Relaxed structures from a DFT study of In on Ga's site at the threading edge (a-type) dislocation in GaN (P63mc)

They can include metastable forms and reference structures, such as a clean host or a free molecule. Learned potentials proposed many of the starting structures, and made any amorphous part.

The defect in the dipole's cell (Ga339InN340, charge +2, net moment 2 μB), relaxed in r2SCAN:
680
Lattice="27.1054 0 -0.0001 1.511 27.6512 -0.0001 0 0 10.3674" pbc="T T T"
Ga 16.184 1.614 0.002
Ga 12.815 1.772 0.004
Ga 9.423 1.948 0.003
Ga 4.123 4.727 0.002
Ga 7.863 4.748 0.005
Ga 10.043 7.405 0.003
Ga 17.971 9.797 0.003
Ga 14.909 9.943 0.005
Ga 11.897 10.136 0.004
Ga 8.974 10.427 -0.001
Ga 19.517 12.526 0.005
Ga 16.495 12.689 0.01
Ga 13.503 12.901 0.007
Ga 10.53 13.133 0.003
Ga 7.518 13.299 -0.001
Ga 21.04 15.224 0.002
Ga 18.058 15.412 0.026
Ga 15.081 15.669 0.017
Ga 12.083 15.869 0.01
Ga 9.05 16.024 0.003
Ga 19.67 18.134 0.007
Ga 13.704 18.61 0.019
Ga 7.51 18.823 -0.001
Ga 10.626 18.753 0.008
Ga 18.921 21.089 0.028
Ga 15.571 21.301 0.024
Ga 9.118 21.549 0.001
Ga 12.336 21.455 0.01
Ga 21.024 23.712 0.013
Ga 17.515 23.901 0.024
Ga 14.135 24.085 0.011
Ga 10.804 24.234 0.004
Ga 19.34 26.496 0.005
Ga 15.932 26.668 0.009
Ga 12.547 26.845 0.006
Ga 9.173 26.995 0
Ga 16.733 18.418 0.052
N 22.492 17.997 1.813
N 23.477 21.204 1.832
N 22.734 7.02 1.949
N 25.96 7.135 1.949
N 17.973 9.806 1.948
N 21.077 9.764 1.941
N 24.175 9.841 1.936
N 27.216 10.043 1.936
N 3.035 10.38 1.923
N 8.941 10.426 1.93
N 5.987 10.661 1.903
N 19.524 12.541 1.94
N 22.578 12.551 1.926
N 25.588 12.755 1.924
N 1.434 13.069 1.927
N 10.535 13.143 1.942
N 4.436 13.302 1.924
N 7.528 13.324 1.929
N 21.043 15.238 1.921
N 24.033 15.427 1.899
N 26.969 15.785 1.921
N 2.884 15.997 1.927
N 9.061 16.039 1.941
N 5.97 16.076 1.934
N 25.345 18.506 1.915
N 1.284 18.704 1.924
N 4.385 18.808 1.935
N 7.513 18.828 1.943
N 26.631 21.376 1.903
N 2.701 21.497 1.934
N 5.908 21.56 1.945
N 27.97 24.097 1.946
N 19.518 1.527 1.963
N 16.189 1.586 1.968
N 22.855 1.571 1.961
N 26.25 1.725 1.959
N 12.812 1.751 1.968
N 2.562 1.915 1.964
N 9.417 1.933 1.971
N 5.994 2.093 1.975
N 17.878 4.274 1.959
N 21.162 4.258 1.956
N 24.472 4.329 1.956
N 14.582 4.371 1.963
N 0.732 4.491 1.959
N 11.236 4.539 1.967
N 4.17 4.711 1.973
N 7.813 4.734 1.978
N 19.521 7.001 1.952
N 16.317 7.07 1.955
N 13.113 7.214 1.959
N 2.103 7.356 1.955
N 9.88 7.416 1.963
N 5.213 7.801 1.964
N 6.778 7.814 1.966
N 14.903 9.955 1.951
N 11.874 10.148 1.95
N 16.506 12.707 1.951
N 13.511 12.921 1.952
N 18.066 15.434 1.955
N 15.093 15.694 1.962
N 12.093 15.887 1.951
N 19.656 18.142 1.955
N 16.723 18.447 1.983
N 13.7 18.627 1.962
N 10.63 18.764 1.951
N 18.765 21.14 1.992
N 15.517 21.311 1.966
N 9.117 21.545 1.953
N 12.321 21.455 1.961
N 21.04 23.636 1.994
N 17.498 23.887 1.987
N 24.561 23.897 1.953
N 14.128 24.07 1.972
N 4.205 24.234 1.952
N 10.804 24.219 1.964
N 7.508 24.277 1.958
N 19.348 26.456 1.977
N 22.713 26.458 1.968
N 15.932 26.642 1.973
N 26.141 26.636 1.957
N 2.448 26.822 1.956
N 12.547 26.823 1.969
N 5.833 26.975 1.963
N 9.177 26.976 1.967
Ga 22.689 19.687 2.481
Ga 17.847 0.674 2.594
Ga 21.19 0.672 2.589
Ga 14.466 0.833 2.597
Ga 24.583 0.824 2.587
Ga 0.889 1.005 2.588
Ga 11.08 1.01 2.597
Ga 4.308 1.174 2.589
Ga 7.679 1.176 2.592
Ga 16.214 3.437 2.593
Ga 19.517 3.377 2.591
Ga 22.827 3.418 2.588
Ga 12.879 3.59 2.595
Ga 26.182 3.561 2.588
Ga 2.482 3.75 2.593
Ga 9.498 3.771 2.598
Ga 5.995 3.964 2.597
Ga 17.904 6.117 2.592
Ga 21.132 6.099 2.589
Ga 14.682 6.214 2.593
Ga 24.373 6.168 2.586
Ga 0.529 6.323 2.582
Ga 11.447 6.377 2.589
Ga 3.825 6.528 2.585
Ga 8.168 6.553 2.59
Ga 19.516 8.837 2.593
Ga 16.397 8.91 2.597
Ga 22.649 8.854 2.589
Ga 25.76 8.968 2.588
Ga 13.322 9.058 2.598
Ga 1.702 9.181 2.59
Ga 10.292 9.251 2.598
Ga 4.611 9.562 2.574
Ga 7.379 9.581 2.577
Ga 17.973 11.634 2.599
Ga 21.056 11.586 2.591
Ga 24.138 11.667 2.584
Ga 14.944 11.799 2.6
Ga 27.159 11.884 2.581
Ga 11.948 12.003 2.597
Ga 3.008 12.207 2.583
Ga 8.975 12.254 2.591
Ga 5.989 12.425 2.586
Ga 19.504 14.345 2.605
Ga 22.586 14.354 2.582
Ga 16.502 14.541 2.606
Ga 25.601 14.577 2.573
Ga 13.529 14.771 2.602
Ga 1.441 14.903 2.578
Ga 10.533 14.978 2.595
Ga 4.448 15.11 2.585
Ga 7.51 15.133 2.591
Ga 21.032 17.008 2.571
Ga 24.06 17.205 2.568
Ga 18.091 17.256 2.605
Ga 15.143 17.539 2.622
Ga 26.948 17.62 2.57
Ga 12.121 17.726 2.601
Ga 2.867 17.82 2.579
Ga 5.956 17.899 2.586
Ga 9.056 17.864 2.593
Ga 17.015 20.28 2.593
Ga 25.211 20.35 2.576
Ga 1.16 20.53 2.569
Ga 13.863 20.46 2.599
Ga 4.324 20.637 2.579
Ga 10.693 20.595 2.593
Ga 7.51 20.657 2.587
Ga 19.138 22.948 2.619
Ga 22.904 22.955 2.584
Ga 15.744 23.133 2.611
Ga 26.338 23.187 2.569
Ga 2.575 23.325 2.577
Ga 12.424 23.287 2.597
Ga 5.869 23.392 2.584
Ga 9.142 23.378 2.59
Ga 21.031 25.55 2.596
Ga 17.587 25.731 2.599
Ga 24.473 25.736 2.583
Ga 14.196 25.905 2.599
Ga 27.893 25.926 2.582
Ga 4.172 26.071 2.585
Ga 7.506 26.117 2.589
Ga 10.832 26.059 2.594
In 20.077 19.917 3.134
N 22.249 19.821 4.233
N 24.585 0.855 4.55
N 22.827 3.438 4.549
N 26.18 3.586 4.548
N 17.907 6.123 4.545
N 21.128 6.108 4.542
N 14.698 6.216 4.546
N 24.355 6.176 4.539
N 0.466 6.319 4.535
N 11.512 6.366 4.542
N 3.63 6.503 4.529
N 8.365 6.527 4.534
N 19.513 8.834 4.537
N 16.395 8.9 4.54
N 22.646 8.853 4.532
N 13.328 9.038 4.54
N 25.752 8.96 4.528
N 1.681 9.162 4.528
N 10.315 9.225 4.538
N 4.564 9.559 4.5
N 7.431 9.58 4.503
N 17.962 11.62 4.538
N 21.055 11.582 4.529
N 24.145 11.661 4.521
N 14.925 11.77 4.541
N 27.169 11.87 4.522
N 11.934 11.976 4.541
N 3.013 12.193 4.516
N 8.971 12.239 4.525
N 5.989 12.396 4.508
N 19.491 14.337 4.535
N 22.589 14.356 4.51
N 16.465 14.498 4.543
N 25.601 14.58 4.51
N 13.508 14.745 4.546
N 1.45 14.886 4.516
N 10.517 14.959 4.536
N 4.453 15.092 4.519
N 7.5 15.114 4.526
N 21.005 17.019 4.491
N 18.004 17.186 4.531
N 23.999 17.259 4.491
N 26.933 17.606 4.508
N 12.104 17.708 4.547
N 2.861 17.809 4.521
N 5.949 17.891 4.529
N 9.044 17.853 4.537
N 16.927 20.278 4.545
N 25.082 20.332 4.517
N 1.123 20.528 4.524
N 4.31 20.639 4.533
N 10.677 20.594 4.548
N 7.499 20.66 4.541
N 22.879 22.954 4.548
N 26.321 23.19 4.536
N 2.566 23.341 4.54
N 5.864 23.409 4.545
N 24.469 25.76 4.549
N 27.89 25.955 4.546
N 4.173 26.102 4.55
N 17.842 0.697 4.561
N 21.191 0.691 4.557
N 14.461 0.864 4.56
N 0.891 1.041 4.552
N 11.075 1.043 4.561
N 4.313 1.213 4.56
N 7.671 1.214 4.563
N 19.516 3.393 4.551
N 16.212 3.455 4.554
N 12.879 3.611 4.556
N 2.479 3.779 4.558
N 9.499 3.796 4.564
N 5.994 4.035 4.576
N 15.121 17.518 4.564
N 13.828 20.457 4.557
N 19.14 22.941 4.593
N 15.745 23.152 4.581
N 12.42 23.306 4.562
N 9.138 23.394 4.552
N 21.021 25.561 4.572
N 17.585 25.765 4.566
N 14.192 25.938 4.563
N 7.503 26.143 4.554
N 10.825 26.089 4.559
Ga 22.404 18.121 5.117
Ga 25.341 18.478 5.142
Ga 23.33 21.135 5.097
Ga 16.184 1.615 5.186
Ga 19.517 1.552 5.182
Ga 22.856 1.599 5.179
Ga 12.812 1.777 5.187
Ga 26.247 1.754 5.178
Ga 2.557 1.939 5.18
Ga 9.42 1.954 5.185
Ga 5.994 2.118 5.183
Ga 17.879 4.289 5.182
Ga 21.159 4.275 5.179
Ga 24.463 4.347 5.176
Ga 14.588 4.385 5.182
Ga 0.71 4.501 5.177
Ga 11.258 4.544 5.183
Ga 4.131 4.717 5.191
Ga 7.854 4.738 5.194
Ga 19.519 7.005 5.181
Ga 22.72 7.026 5.177
Ga 16.329 7.07 5.182
Ga 25.914 7.137 5.174
Ga 13.159 7.209 5.181
Ga 1.946 7.346 5.176
Ga 10.042 7.404 5.183
Ga 4.798 7.807 5.168
Ga 7.197 7.829 5.173
Ga 17.97 9.795 5.187
Ga 21.073 9.759 5.182
Ga 24.168 9.836 5.177
Ga 14.903 9.936 5.188
Ga 27.198 10.036 5.177
Ga 11.893 10.133 5.188
Ga 3.005 10.391 5.178
Ga 8.977 10.437 5.185
Ga 5.99 10.629 5.18
Ga 19.515 12.525 5.191
Ga 22.581 12.545 5.177
Ga 16.484 12.672 5.193
Ga 25.594 12.749 5.171
Ga 13.498 12.897 5.19
Ga 1.444 13.059 5.171
Ga 10.527 13.132 5.186
Ga 4.448 13.286 5.179
Ga 7.518 13.309 5.184
Ga 21.038 15.238 5.179
Ga 18.016 15.377 5.205
Ga 24.027 15.442 5.165
Ga 15.068 15.663 5.199
Ga 26.984 15.764 5.164
Ga 12.075 15.867 5.192
Ga 2.895 15.982 5.174
Ga 9.047 16.026 5.186
Ga 5.97 16.068 5.18
Ga 16.699 18.43 5.211
Ga 13.676 18.612 5.202
Ga 1.28 18.69 5.167
Ga 4.382 18.804 5.175
Ga 7.506 18.824 5.183
Ga 10.615 18.755 5.191
N 19.711 19.81 5.168
Ga 15.447 21.315 5.206
Ga 26.584 21.364 5.169
Ga 2.686 21.503 5.171
Ga 12.293 21.462 5.195
Ga 5.899 21.567 5.178
Ga 9.105 21.552 5.186
Ga 20.997 23.681 5.202
Ga 17.483 23.942 5.21
Ga 24.559 23.924 5.17
Ga 14.114 24.103 5.198
Ga 27.967 24.122 5.171
Ga 10.795 24.24 5.188
Ga 4.205 24.255 5.176
Ga 7.505 24.294 5.182
Ga 19.337 26.496 5.189
Ga 22.714 26.488 5.18
Ga 15.922 26.681 5.194
Ga 26.142 26.671 5.177
Ga 2.449 26.853 5.178
Ga 12.541 26.853 5.19
Ga 5.836 27 5.18
Ga 9.171 26.999 5.184
Ga 19.542 17.943 5.295
Ga 18.487 21.201 5.301
N 22.445 18.116 7.047
N 19.518 1.528 7.147
N 22.855 1.57 7.144
N 26.249 1.724 7.142
N 2.561 1.913 7.146
N 17.878 4.274 7.143
N 21.163 4.258 7.14
N 24.472 4.329 7.14
N 14.581 4.371 7.147
N 0.732 4.492 7.144
N 19.522 7.001 7.135
N 22.734 7.021 7.132
N 16.317 7.069 7.139
N 25.96 7.136 7.131
N 13.112 7.213 7.141
N 2.101 7.359 7.129
N 9.88 7.418 7.137
N 5.206 7.799 7.115
N 6.783 7.812 7.118
N 17.973 9.805 7.131
N 21.077 9.765 7.125
N 24.174 9.844 7.12
N 14.9 9.95 7.135
N 27.215 10.048 7.119
N 11.873 10.147 7.133
N 3.035 10.379 7.103
N 8.94 10.425 7.111
N 5.987 10.658 7.092
N 19.523 12.542 7.124
N 22.577 12.557 7.11
N 16.498 12.694 7.135
N 25.582 12.768 7.11
N 13.508 12.918 7.135
N 1.434 13.069 7.109
N 10.532 13.141 7.125
N 4.436 13.3 7.109
N 7.526 13.322 7.114
N 21.041 15.251 7.098
N 18.036 15.41 7.14
N 24.016 15.46 7.094
N 15.084 15.688 7.144
N 26.969 15.785 7.105
N 12.087 15.885 7.134
N 2.883 15.996 7.111
N 9.058 16.038 7.125
N 5.968 16.076 7.118
N 25.353 18.498 7.08
N 13.682 18.629 7.145
N 1.28 18.7 7.108
N 4.381 18.807 7.119
N 7.509 18.828 7.127
N 10.621 18.764 7.135
N 23.403 21.149 7.06
N 26.584 21.353 7.118
N 2.684 21.492 7.123
N 9.108 21.545 7.138
N 12.301 21.458 7.148
N 5.9 21.559 7.131
N 24.555 23.891 7.134
N 27.961 24.089 7.131
N 4.201 24.231 7.136
N 10.8 24.221 7.149
N 7.505 24.277 7.142
N 26.138 26.633 7.141
N 2.445 26.819 7.14
N 5.831 26.974 7.147
N 16.188 1.588 7.151
N 12.81 1.753 7.152
N 9.416 1.932 7.153
N 5.993 2.094 7.159
N 11.235 4.54 7.152
N 4.169 4.709 7.159
N 7.812 4.732 7.163
N 19.569 17.982 7.191
N 16.704 18.449 7.162
N 18.517 21.214 7.243
N 15.468 21.307 7.166
N 21.017 23.63 7.173
N 17.493 23.907 7.174
N 14.121 24.074 7.158
N 19.344 26.461 7.16
N 22.71 26.455 7.151
N 15.928 26.648 7.157
N 12.545 26.824 7.153
N 9.175 26.976 7.151
Ga 19.831 19.867 7.344
Ga 24.017 17.278 7.713
Ga 26.936 17.622 7.75
Ga 22.185 19.878 7.723
Ga 25.087 20.317 7.72
Ga 22.892 22.945 7.738
Ga 17.846 0.676 7.778
Ga 21.189 0.67 7.772
Ga 14.464 0.836 7.782
Ga 24.582 0.822 7.771
Ga 0.887 1.002 7.773
Ga 11.08 1.01 7.782
Ga 4.307 1.173 7.774
Ga 7.678 1.175 7.778
Ga 16.214 3.438 7.777
Ga 19.517 3.377 7.774
Ga 22.827 3.417 7.772
Ga 12.879 3.591 7.78
Ga 26.181 3.56 7.773
Ga 2.477 3.744 7.781
Ga 9.5 3.766 7.786
Ga 5.994 3.962 7.79
Ga 17.905 6.117 7.776
Ga 21.132 6.099 7.773
Ga 14.682 6.214 7.777
Ga 24.372 6.168 7.77
Ga 0.525 6.324 7.772
Ga 11.45 6.377 7.78
Ga 3.797 6.513 7.786
Ga 8.194 6.538 7.791
Ga 19.516 8.837 7.777
Ga 16.397 8.909 7.781
Ga 22.649 8.856 7.772
Ga 25.759 8.97 7.772
Ga 13.32 9.056 7.783
Ga 1.699 9.185 7.778
Ga 10.293 9.252 7.787
Ga 4.605 9.576 7.788
Ga 7.383 9.595 7.791
Ga 17.973 11.633 7.783
Ga 21.055 11.589 7.774
Ga 24.136 11.672 7.767
Ga 14.939 11.792 7.786
Ga 27.154 11.892 7.765
Ga 11.946 12.002 7.781
Ga 3.005 12.208 7.771
Ga 8.975 12.255 7.78
Ga 5.987 12.425 7.779
Ga 19.502 14.352 7.781
Ga 22.58 14.364 7.762
Ga 16.485 14.521 7.794
Ga 25.586 14.598 7.754
Ga 13.521 14.769 7.786
Ga 1.437 14.903 7.761
Ga 10.529 14.977 7.78
Ga 4.446 15.11 7.771
Ga 7.507 15.132 7.777
Ga 21.044 17.017 7.786
Ga 18.016 17.211 7.85
Ga 15.124 17.537 7.793
Ga 12.111 17.723 7.786
Ga 2.862 17.82 7.762
Ga 5.952 17.899 7.77
Ga 9.051 17.864 7.778
Ga 1.129 20.524 7.754
Ga 13.835 20.46 7.794
Ga 4.313 20.635 7.764
Ga 10.681 20.594 7.781
Ga 7.503 20.657 7.772
Ga 19.13 22.945 7.837
Ga 15.743 23.132 7.788
Ga 26.325 23.172 7.753
Ga 2.569 23.321 7.76
Ga 12.421 23.289 7.782
Ga 5.866 23.391 7.768
Ga 9.14 23.379 7.775
Ga 21.025 25.549 7.774
Ga 17.584 25.738 7.79
Ga 24.47 25.731 7.765
Ga 14.195 25.907 7.785
Ga 27.888 25.92 7.766
Ga 4.169 26.069 7.769
Ga 7.504 26.117 7.773
Ga 10.831 26.06 7.779
Ga 16.94 20.268 7.863
N 24.015 17.269 9.644
N 20.278 19.861 9.625
N 17.842 0.697 9.745
N 21.193 0.697 9.739
N 14.465 0.856 9.745
N 24.584 0.854 9.733
N 0.889 1.035 9.736
N 11.079 1.035 9.745
N 4.313 1.21 9.744
N 7.673 1.21 9.748
N 19.516 3.393 9.735
N 22.827 3.439 9.732
N 16.213 3.454 9.738
N 12.883 3.607 9.74
N 26.178 3.584 9.732
N 2.473 3.769 9.743
N 9.506 3.786 9.749
N 17.908 6.123 9.729
N 21.127 6.108 9.726
N 14.703 6.216 9.73
N 24.351 6.176 9.722
N 0.454 6.321 9.721
N 11.526 6.368 9.729
N 3.571 6.494 9.708
N 8.428 6.517 9.713
N 19.513 8.835 9.721
N 16.398 8.901 9.724
N 22.645 8.853 9.716
N 13.336 9.042 9.725
N 25.747 8.96 9.712
N 1.67 9.163 9.712
N 10.328 9.226 9.722
N 4.542 9.541 9.69
N 7.452 9.56 9.694
N 17.964 11.623 9.722
N 21.056 11.582 9.713
N 24.146 11.66 9.704
N 14.935 11.781 9.727
N 27.166 11.873 9.705
N 11.941 11.98 9.725
N 3.007 12.194 9.701
N 8.978 12.239 9.711
N 5.99 12.379 9.696
N 19.497 14.335 9.712
N 22.591 14.351 9.693
N 16.495 14.526 9.734
N 25.602 14.583 9.691
N 13.519 14.75 9.731
N 1.448 14.89 9.7
N 10.524 14.962 9.721
N 4.455 15.088 9.704
N 7.502 15.11 9.71
N 21.032 16.987 9.692
N 15.156 17.523 9.741
N 26.926 17.613 9.696
N 12.123 17.712 9.733
N 2.86 17.81 9.706
N 5.951 17.89 9.714
N 9.051 17.853 9.722
N 21.852 19.859 9.678
N 24.954 20.306 9.678
N 28.192 20.524 9.709
N 4.3 20.638 9.718
N 10.702 20.594 9.736
N 7.504 20.659 9.726
N 22.861 22.969 9.711
N 26.303 23.182 9.72
N 2.56 23.338 9.723
N 12.434 23.299 9.746
N 5.864 23.406 9.729
N 9.143 23.392 9.736
N 24.467 25.759 9.733
N 14.2 25.926 9.749
N 27.886 25.948 9.729
N 4.172 26.098 9.734
N 7.504 26.14 9.738
N 10.829 26.083 9.744
N 5.994 4.031 9.762
N 18.094 17.247 9.772
N 17.144 20.254 9.809
N 13.905 20.456 9.752
N 19.212 22.947 9.798
N 15.777 23.137 9.756
N 21.029 25.581 9.752
N 17.598 25.744 9.757
Ga 4.882 7.721 10.279
Ga 7.115 7.74 10.284
Ga 24.027 15.442 10.332
Ga 26.983 15.767 10.346
Ga 22.434 18.066 10.279
Ga 25.334 18.479 10.331
Ga 1.277 18.69 10.349
Ga 23.25 21.162 10.285
Ga 26.524 21.348 10.32
Ga 19.517 1.553 10.366
Ga 22.857 1.601 10.362
Ga 26.247 1.753 10.362
Ga 2.556 1.935 10.365
Ga 5.994 2.118 10.366
Ga 17.879 4.289 10.365
Ga 21.159 4.275 10.363
Ga 24.463 4.348 10.36
Ga 14.589 4.385 10.366
Ga 0.709 4.503 10.358
Ga 11.261 4.546 10.364
Ga 19.519 7.005 10.364
Ga 22.718 7.026 10.36
Ga 16.331 7.071 10.366
Ga 25.91 7.137 10.358
Ga 13.165 7.211 10.365
Ga 1.946 7.348 10.364
Ga 21.073 9.759 10.365
Ga 24.167 9.836 10.361
Ga 27.195 10.038 10.36
Ga 3.008 10.381 10.36
Ga 5.99 10.59 10.353
Ga 22.583 12.543 10.36
Ga 25.592 12.751 10.352
Ga 1.443 13.06 10.355
Ga 4.451 13.277 10.361
Ga 2.897 15.981 10.356
Ga 5.971 16.065 10.363
Ga 4.381 18.803 10.359
Ga 2.669 21.499 10.35
Ga 5.898 21.565 10.361
Ga 24.551 23.925 10.355
Ga 27.959 24.113 10.354
Ga 4.203 24.251 10.359
Ga 7.507 24.29 10.365
Ga 22.717 26.498 10.364
Ga 26.142 26.67 10.361
Ga 2.446 26.848 10.361
Ga 5.836 26.997 10.364
